Relaxed point defects in BaHfN2 (P4/nmm)

Each is one defect in a periodic cell, named by the atoms that it adds and removes. Nearby atoms may have rearranged, and its site needn't be the most stable one. Unless it was free, the lattice is the bulk crystal's, which may come from another functional.

One N vacancy (Ba16Hf16N31, charge +3, atomic moments summing to 1.1 μB), relaxed in r2SCAN:
63
Lattice="-8.2648 -8.2648 0 8.2648 -8.2648 0 0 -8.2648 8.3941" pbc="T T T"
N -1.033 -11.362 0
N 3.1 -11.361 0.003
N -3.093 -9.3 0.007
N 1.033 -9.268 0.008
N 5.163 -9.299 0.005
N -1.002 -7.233 0.009
N 3.065 -7.233 0
N -3.093 -5.167 0.005
N 1.034 -5.199 0.011
N 5.162 -5.168 0.004
N -1.033 -3.105 0
N 3.1 -3.106 0.003
Hf -1.03 -13.436 0.696
Hf 3.093 -13.437 0.697
Hf -5.172 -9.295 0.697
Hf -1.043 -9.309 0.715
Hf 3.105 -9.306 0.714
Hf 7.235 -9.296 0.697
Hf -1.044 -5.158 0.715
Hf 3.106 -5.161 0.715
N -1.009 -17.541 2.678
N -1.005 -13.455 2.677
N 3.075 -13.455 2.679
N -5.158 -13.427 2.686
N -5.185 -9.276 2.679
N -1.044 -9.311 2.687
N 3.111 -9.304 2.685
N -1.04 -5.156 2.687
Ba -3.099 -15.494 2.922
Ba 1.028 -15.501 2.861
Ba -7.24 -11.357 2.923
Ba -3.108 -11.37 2.869
Ba 1.025 -11.367 2.924
Ba 5.157 -11.369 2.869
Ba -3.11 -7.229 2.925
Ba 1.031 -7.237 2.953
Ba -1.155 -17.693 5.452
Ba 3.228 -17.69 5.457
Ba -5.178 -13.455 5.469
Ba 7.256 -13.452 5.471
Ba -1.162 -13.303 5.45
Ba 3.235 -13.307 5.455
Ba -1.001 -9.279 5.47
Ba 3.079 -9.275 5.468
N 1.033 -19.589 5.718
N -3.052 -15.501 5.72
N 5.117 -15.501 5.718
N -3.101 -11.365 5.713
N 1.034 -11.414 5.719
N 5.163 -11.361 5.713
N 1.029 -7.23 5.702
Hf -3.097 -19.631 7.703
Hf 1.036 -19.62 7.694
Hf -7.229 -15.498 7.672
Hf -3.087 -15.498 7.695
Hf 5.16 -15.498 7.694
Hf -3.097 -11.365 7.703
Hf 1.036 -11.377 7.695
Hf 1.032 -15.498 7.818
N 1.036 -21.694 8.378
N -5.161 -15.498 8.377
N 7.23 -15.498 8.372
N 1.036 -9.303 8.376

One N vacancy (Ba16Hf16N31, charge +1), relaxed in r2SCAN:
63
Lattice="-8.2648 -8.2648 0 8.2648 -8.2648 0 0 -8.2648 8.3941" pbc="T T T"
N 3.099 -11.363 0
N -3.097 -9.301 0.004
N 1.032 -9.282 0.004
N 5.163 -9.3 0.002
N -1.017 -7.234 0.009
N -3.097 -5.166 0.004
N 1.032 -5.186 0.005
N 5.163 -5.167 0.001
N 3.099 -3.104 0.001
Hf -1.031 -13.437 0.704
Hf 3.093 -13.436 0.706
Hf -5.172 -9.295 0.706
Hf -1.04 -9.305 0.716
Hf 3.101 -9.303 0.713
Hf 7.233 -9.295 0.705
Hf -1.04 -5.162 0.716
Hf 3.101 -5.164 0.713
N -1.016 -17.55 2.681
N -5.158 -13.43 2.684
N -1.014 -13.447 2.68
N 3.085 -13.449 2.682
N -5.178 -9.282 2.682
N -1.039 -9.312 2.687
N 3.109 -9.302 2.684
N -1.037 -5.155 2.687
Ba -3.099 -15.497 2.916
Ba 1.037 -15.499 2.919
Ba -7.233 -11.364 2.915
Ba -3.107 -11.368 2.887
Ba 1.031 -11.363 2.915
Ba 5.158 -11.368 2.887
Ba -3.096 -7.231 2.911
Ba 1.029 -7.236 2.941
Ba -1.107 -17.643 5.455
Ba 3.181 -17.646 5.458
Ba -5.172 -13.442 5.473
Ba -1.112 -13.354 5.453
Ba 3.186 -13.35 5.456
Ba 7.247 -13.447 5.476
Ba -1.014 -9.284 5.476
Ba 3.088 -9.29 5.473
N 1.03 -19.615 5.71
N -3.087 -15.498 5.712
N 5.145 -15.499 5.709
N -3.099 -11.366 5.712
N 1.031 -11.383 5.711
N 5.165 -11.362 5.712
N 1.035 -7.231 5.71
Hf -3.097 -19.63 7.693
Hf 1.035 -19.624 7.682
Hf -7.23 -15.498 7.68
Hf -3.092 -15.498 7.684
Hf 5.161 -15.498 7.681
Hf -3.097 -11.366 7.694
Hf 1.035 -11.372 7.683
Hf 1.03 -15.498 7.8
N 1.033 -21.695 8.385
N -1.034 -19.63 8.393
N -5.162 -15.498 8.384
N 3.078 -15.499 8.39
N 7.229 -15.498 8.376
N -1.034 -11.367 8.392
N 1.033 -9.302 8.384

One N vacancy (Ba16Hf16N31, charge +2, atomic moments summing to 0.4 μB), relaxed in r2SCAN:
63
Lattice="-8.2648 -8.2648 0 8.2648 -8.2648 0 0 -8.2648 8.3941" pbc="T T T"
N -1.034 -11.363 0.004
N 3.1 -11.361 0.001
N -3.095 -9.302 0.007
N 1.033 -9.266 0
N 5.162 -9.3 0.005
N -1.001 -7.233 0.002
N -3.095 -5.165 0.006
N 1.032 -5.201 0.002
N 5.162 -5.167 0.004
N -1.035 -3.103 0.004
N 3.101 -3.106 0.001
Hf -1.03 -13.438 0.704
Hf 3.093 -13.436 0.706
Hf -5.172 -9.296 0.707
Hf -1.043 -9.309 0.719
Hf 3.105 -9.307 0.717
Hf 7.235 -9.294 0.705
Hf -1.044 -5.158 0.72
Hf 3.105 -5.16 0.717
N -1.008 -17.539 2.682
N -1.003 -13.457 2.682
N 3.076 -13.455 2.684
N -5.159 -13.429 2.684
N -5.184 -9.277 2.685
N -1.041 -9.311 2.686
N 3.111 -9.303 2.684
N -1.036 -5.156 2.687
Ba -3.096 -15.494 2.92
Ba 1.032 -15.501 2.861
Ba -7.235 -11.357 2.919
Ba -3.107 -11.369 2.869
Ba 1.031 -11.366 2.921
Ba 5.158 -11.37 2.869
Ba -3.103 -7.229 2.919
Ba 1.029 -7.238 2.952
Ba -1.149 -17.683 5.455
Ba 3.22 -17.689 5.459
Ba 7.251 -13.455 5.472
Ba -5.176 -13.447 5.471
Ba -1.156 -13.313 5.453
Ba 3.227 -13.307 5.457
Ba -1.005 -9.275 5.472
Ba 3.08 -9.284 5.469
N 1.029 -19.588 5.718
N -3.057 -15.5 5.719
N 5.112 -15.501 5.717
N -3.097 -11.364 5.711
N 1.029 -11.414 5.718
N 5.167 -11.361 5.71
N 1.035 -7.23 5.7
Hf -3.097 -19.631 7.701
Hf 1.035 -19.623 7.688
Hf -7.228 -15.498 7.67
Hf -3.09 -15.498 7.689
Hf 5.159 -15.498 7.686
Hf -3.097 -11.366 7.701
Hf 1.035 -11.373 7.688
Hf 1.031 -15.498 7.812
N 1.035 -21.696 8.38
N -5.163 -15.498 8.383
N 3.062 -15.498 8.39
N 7.23 -15.498 8.369
N 1.035 -9.3 8.38
